Relaxed point defects in TiTaC2 (P4/mmm)

Each is one defect in a periodic cell, named by the atoms that it adds and removes. Nearby atoms may have rearranged, and its site needn't be the most stable one. Unless it was free, the lattice is the bulk crystal's, which may come from another functional.

Mg in place of one C atom (C33MgTa17Ti17), relaxed in r2SCAN:
68
Lattice="3.1152 0 8.7829 6.2303 -6.2303 -4.3915 9.3455 3.1152 0" pbc="T T T"
Ta 10.877 -4.673 -2.219
C 6.234 -3.119 -2.192
C 9.343 -3.114 -2.201
C 12.463 -3.115 -2.196
C 15.576 -3.114 -2.191
Ta 7.789 -1.587 -2.207
Ta 14.046 -1.559 -2.198
Ta 10.914 -1.541 -2.173
C 12.46 -0.001 -2.195
Ta 7.785 -4.676 -1.915
C 10.908 -4.666 -0.067
Ti 6.195 -3.097 0.023
Ti 12.49 -3.081 -0.022
Ti 15.547 -3.149 0.022
Ti 9.349 -3.045 -0.003
C 4.696 -1.59 0.005
C 14.016 -1.557 0.001
C 7.788 -1.548 -0.001
C 10.906 -1.544 -0.002
Ti 3.296 -0.183 0.004
Ti 6.266 0.011 -0.002
Ti 9.355 -0.013 -0.005
Ti 12.436 -0.029 0.001
C 7.756 1.525 0
C 10.902 1.56 0.002
Ti 9.166 2.93 0
C 7.783 -4.679 0.067
Ta 10.906 -4.67 1.915
Ta 7.814 -4.672 2.219
C 6.23 -3.114 2.197
C 9.346 -3.113 2.198
C 12.46 -3.117 2.191
C 15.573 -3.115 2.196
Ta 4.678 -1.563 2.22
Ta 7.783 -1.553 2.171
Ta 10.902 -1.573 2.202
Ta 14.024 -1.553 2.171
C 3.114 -0.003 2.194
C 6.23 -0.001 2.194
C 9.347 0 2.194
C 12.459 0 2.197
Ta 7.782 1.553 2.22
Ta 10.904 1.573 2.19
C 7.8 -4.672 4.4
Mg 10.903 -4.673 4.391
C 14.006 -4.674 4.383
Ti 6.194 -3.126 4.393
Ti 15.576 -3.115 4.391
Ti 9.165 -2.932 4.387
Ti 12.64 -2.93 4.391
C 4.672 -1.567 4.392
C 10.904 -1.56 4.389
C 7.764 -1.525 4.386
C 14.05 -1.525 4.392
Ti 3.111 -0.07 4.394
Ti 6.266 -0.018 4.369
Ti 9.37 0.029 4.391
Ti 12.451 0.013 4.396
C 10.9 1.544 4.393
C 7.79 1.557 4.39
Ta 7.788 -1.558 6.587
Ta 4.671 -1.528 6.598
C 3.118 -0.001 6.592
C 6.226 0.004 6.584
C 9.346 0.001 6.586
C 12.461 0 6.587
Ta 10.892 1.541 6.565
Ta 7.761 1.559 6.589
